Relaxed structures: Pm-3m YPt3(100) on Cmcm Sr3Sn2O7(100)

2 cells of YPt3(100) on 1 of Sr3Sn2O7(100), with [01-1] along [001]; the film is strained by +0.2% and −1.2% in the plane and +0.6% along its normal. The learned potential PET-MAD placed the film on the substrate, for up to three pairs of terminations. DFT then relaxed up to 6 Å on each side of the interface, with the rest of the substrate held and the rest of the film rigid, and the same atoms of each slab alone.

The interface (28 O, 18 Pt, 8 Sn, 12 Sr and 6 Y atoms), relaxed in r2SCAN+rVV10:
72
Lattice="5.7091 0 0 0 5.7909 0 0 0 44.8" pbc="T T F"
O 1.438 1.78 6.857
O 4.27 4.007 6.857
Sr 4.271 1.554 7.078
Sr 1.43 4.234 7.079
O 5.701 0.005 8.601
O 2.845 5.782 8.615
Sn 1.426 1.437 8.856
Sn 4.282 4.35 8.857
O 0.005 2.9 9.166
O 2.86 2.887 9.174
O 1.421 1.052 10.876
Sr 4.281 1.466 10.886
Sr 1.431 4.325 10.885
O 4.282 4.738 10.875
O 0 2.896 12.596
O 2.854 2.896 12.596
Sn 1.427 1.442 12.892
Sn 4.282 4.349 12.892
O 0 0 13.134
O 2.854 0 13.134
Sr 4.282 1.51 14.707
Sr 1.427 4.281 14.707
O 1.427 1.758 14.918
O 4.282 4.033 14.918
O 4.282 1.137 17.09
O 1.427 4.654 17.09
Sr 1.427 1.386 17.302
Sr 4.282 4.405 17.302
O 0 2.896 18.874
O 2.854 2.896 18.874
Sn 4.282 1.453 19.117
Sn 1.427 4.338 19.117
O 0 0 19.412
O 2.854 0 19.412
Sr 1.439 1.435 21.142
O 4.271 1.82 21.133
O 1.416 3.972 21.134
Sr 4.294 4.356 21.143
O 0.031 0.038 22.89
O 2.885 5.755 22.89
Sn 4.275 1.46 23.155
Sn 1.421 4.332 23.155
O 2.808 2.856 23.358
O 5.663 2.937 23.358
Sr 1.399 1.383 24.951
Sr 4.254 4.41 24.951
O 4.286 1.189 25.189
O 1.432 4.604 25.189
Y 4.272 1.418 27.441
Y 1.417 4.376 27.441
Pt 1.418 1.483 27.937
Pt 4.272 4.311 27.937
Pt 2.845 0.001 29.769
Pt 5.699 0.002 29.769
Pt 2.845 2.897 29.798
Pt 5.699 2.897 29.798
Y 4.272 1.446 31.835
Y 1.417 4.348 31.834
Pt 1.417 1.446 31.855
Pt 4.272 4.348 31.855
Pt 2.845 0.002 33.892
Pt 5.699 0.001 33.892
Pt 2.845 2.897 33.892
Pt 5.699 2.898 33.892
Pt 1.417 1.451 35.932
Pt 4.271 4.347 35.932
Y 4.273 1.451 35.954
Y 1.418 4.346 35.954
Pt 2.846 0.004 37.92
Pt 5.701 0.003 37.921
Pt 2.846 2.899 37.921
Pt 5.701 2.9 37.92

The strained slab of Pm-3m YPt3(100) alone (18 Pt and 6 Y atoms), relaxed in r2SCAN+rVV10:
24
Lattice="5.7091 0 0 0 5.7909 0 0 0 24" pbc="T T F"
Y 4.271 1.449 6.894
Y 1.417 4.344 6.894
Pt 1.417 1.449 7.142
Pt 4.271 4.344 7.142
Pt 2.844 0.001 9.051
Pt 5.698 0.001 9.051
Pt 2.844 2.896 9.051
Pt 5.698 2.897 9.051
Pt 1.417 1.448 11.108
Y 4.271 1.449 11.104
Y 1.417 4.344 11.104
Pt 4.271 4.344 11.108
Pt 2.844 0.001 13.153
Pt 5.698 0 13.152
Pt 2.844 2.896 13.152
Pt 5.699 2.897 13.153
Y 4.272 1.45 15.215
Pt 1.416 1.45 15.193
Y 1.417 4.345 15.215
Pt 4.271 4.346 15.193
Pt 2.846 0.003 17.181
Pt 5.7 0.002 17.182
Pt 2.846 2.898 17.182
Pt 5.7 2.899 17.181

The interface (28 O, 18 Pt, 8 Sn, 12 Sr and 6 Y atoms), relaxed in r2SCAN+rVV10:
72
Lattice="5.7091 0 0 0 5.7909 0 0 0 44.8" pbc="T T F"
O 1.438 1.78 6.812
O 4.27 4.007 6.812
Sr 4.271 1.554 7.032
Sr 1.43 4.234 7.034
O 5.701 0.005 8.556
O 2.845 5.782 8.569
Sn 1.426 1.437 8.81
Sn 4.282 4.35 8.811
O 0.005 2.9 9.12
O 2.86 2.887 9.128
O 1.421 1.052 10.83
Sr 4.281 1.466 10.841
Sr 1.431 4.325 10.839
O 4.282 4.738 10.83
O 0 2.896 12.551
O 2.854 2.896 12.551
Sn 1.427 1.442 12.846
Sn 4.282 4.349 12.846
O 0 0 13.088
O 2.854 0 13.088
Sr 4.282 1.51 14.661
Sr 1.427 4.281 14.661
O 1.427 1.758 14.873
O 4.282 4.033 14.873
O 4.282 1.137 17.045
O 1.427 4.654 17.045
Sr 1.427 1.386 17.256
Sr 4.282 4.405 17.256
O 0 2.896 18.829
O 2.854 2.896 18.829
Sn 4.282 1.453 19.071
Sn 1.427 4.338 19.071
O 0 0 19.367
O 2.854 0 19.367
Sr 1.367 1.435 21.076
O 4.348 1.856 21.091
O 1.494 3.934 21.091
Sr 4.222 4.356 21.076
O 2.729 0.164 22.747
O 5.583 5.627 22.747
Sn 4.324 1.425 23.094
Sn 1.469 4.365 23.094
O 0.187 2.74 23.411
O 3.041 3.05 23.411
Sr 1.637 1.494 25.047
Sr 4.491 4.297 25.046
O 4.179 0.95 25.075
O 1.325 4.841 25.075
Pt 4.378 0.764 27.205
Pt 1.524 5.025 27.204
Pt 0.17 2.853 27.73
Pt 3.026 2.937 27.729
Y 1.629 1.211 29.443
Y 4.483 4.577 29.446
Pt 4.47 1.58 29.699
Pt 1.615 4.208 29.699
Pt 0.196 0.001 31.642
Pt 3.05 5.789 31.642
Pt 0.194 2.894 31.655
Pt 3.048 2.896 31.656
Y 1.625 1.447 33.72
Pt 4.48 1.448 33.697
Pt 1.625 4.343 33.697
Y 4.479 4.342 33.72
Pt 0.196 0.001 35.792
Pt 3.052 0.002 35.791
Pt 0.197 2.897 35.791
Pt 3.051 2.897 35.792
Pt 4.476 1.449 37.69
Pt 1.622 4.345 37.69
Y 1.622 1.45 38.01
Y 4.476 4.345 38.01

The strained slab of Pm-3m YPt3(100) alone (18 Pt and 6 Y atoms), relaxed in r2SCAN+rVV10:
24
Lattice="5.7091 0 0 0 5.7909 0 0 0 24" pbc="T T F"
Pt 0.213 2.892 6.807
Pt 3.068 2.892 6.807
Pt 0.213 5.788 6.807
Pt 3.068 5.788 6.807
Y 1.64 1.444 8.768
Pt 4.495 1.444 8.798
Pt 1.64 4.34 8.798
Y 4.495 4.34 8.767
Pt 0.213 2.892 10.838
Pt 3.068 2.892 10.838
Pt 0.213 5.787 10.838
Pt 3.068 5.788 10.838
Y 1.641 1.443 12.893
Pt 4.496 1.444 12.87
Pt 1.641 4.34 12.87
Y 4.495 4.339 12.893
Pt 0.213 2.894 14.964
Pt 3.067 2.893 14.965
Pt 0.212 5.789 14.965
Pt 3.068 5.789 14.964
Pt 4.492 1.446 16.863
Pt 1.638 4.341 16.863
Y 1.638 1.447 17.183
Y 4.492 4.342 17.183
